Relaxed structures: Ta(110) on Sr-ended SrHfO3(101) (orthorhombic perovskite structure)

The metal film is strained to fit the substrate, and the learned potential PET-MAD placed it. DFT then relaxed the substrate's upper half and the film's two nearest planes, with the rest of the film rigid.

The substrate's slab alone (12 Hf, 36 O and 12 Sr atoms), relaxed in r2SCAN+rVV10:
60
Lattice="0 8.1393 0 -8.1563 0 0 0 0 31.2547" pbc="T T F"
O -6.122 2.038 5.5
O -1.865 6.107 5.634
O -4.033 4.129 5.71
O -4.033 8.087 5.711
Hf -6.05 0.064 5.914
Hf -6.05 4.012 5.914
Hf -2.015 4.103 5.939
Hf -2.015 8.111 5.939
O -8.111 0.047 6.132
O -2.011 2.037 6.119
O -8.111 4.029 6.132
O -6.13 6.108 6.062
Sr -4.105 6.106 7.646
Sr -8.143 6.106 7.68
O -5.844 0.319 7.849
Sr -8.049 2.038 7.774
O -5.843 3.756 7.849
Sr -3.907 2.037 7.861
O -2.255 4.36 7.866
O -2.254 7.851 7.866
O -1.764 2.035 9.518
O -5.722 6.105 9.631
O -8.105 4.385 9.659
O -8.106 7.824 9.66
Hf -6.075 0.005 9.916
Hf -1.977 0.008 9.923
Hf -6.074 4.066 9.915
Hf -1.978 4.063 9.923
O -6.416 2.035 10.115
O -4.029 0.301 10.154
O -4.029 3.768 10.154
O -2.215 6.104 10.237
Sr -4.144 6.105 11.825
Sr -0.018 6.105 11.783
O -1.747 0.316 11.934
O -1.747 3.755 11.934
O -6.29 4.372 11.94
O -6.291 7.838 11.941
Sr -3.909 2.035 11.977
Sr -8.016 2.035 12.051
O -5.757 2.035 13.694
O -1.584 6.105 13.735
O -4.02 4.447 13.787
O -4.02 7.763 13.787
Hf -1.986 0.013 14.013
Hf -6.056 4.091 14.028
Hf -1.986 4.058 14.013
Hf -6.056 8.119 14.028
O -8.094 0.373 14.178
O -2.408 2.035 14.175
O -8.094 3.698 14.178
O -6.368 6.105 14.372
Sr -4.003 6.105 15.809
Sr -0.236 6.105 15.838
Sr -4.096 2.036 15.936
O -5.875 0.348 16.026
Sr -7.787 2.035 15.951
O -5.875 3.724 16.026
O -2.112 4.402 16.007
O -2.112 7.808 16.007

The strained film alone (36 Ta atoms), relaxed in r2SCAN+rVV10:
36
Lattice="0 8.1393 0 -8.1563 0 0 0 0 31.2547" pbc="T T F"
Ta -5.46 2.575 18.279
Ta -2.741 2.575 18.279
Ta -0.022 2.575 18.279
Ta -6.366 5.288 18.279
Ta -3.647 5.288 18.279
Ta -0.929 5.288 18.279
Ta -7.272 8.001 18.279
Ta -4.554 8.001 18.279
Ta -1.835 8.001 18.279
Ta -6.366 1.217 20.591
Ta -3.647 1.217 20.591
Ta -0.928 1.217 20.591
Ta -7.272 3.93 20.591
Ta -4.553 3.93 20.591
Ta -1.835 3.93 20.591
Ta -5.46 6.643 20.591
Ta -2.741 6.643 20.591
Ta -0.022 6.643 20.591
Ta -5.46 2.571 22.943
Ta -2.741 2.571 22.943
Ta -0.022 2.571 22.943
Ta -6.366 5.284 22.943
Ta -3.647 5.284 22.943
Ta -0.929 5.284 22.943
Ta -7.272 7.997 22.943
Ta -4.554 7.997 22.943
Ta -1.835 7.997 22.943
Ta -6.366 1.214 25.273
Ta -3.647 1.214 25.273
Ta -0.929 1.214 25.273
Ta -7.272 3.927 25.273
Ta -4.554 3.927 25.273
Ta -1.835 3.927 25.273
Ta -5.46 6.641 25.273
Ta -2.741 6.641 25.273
Ta -0.022 6.641 25.273
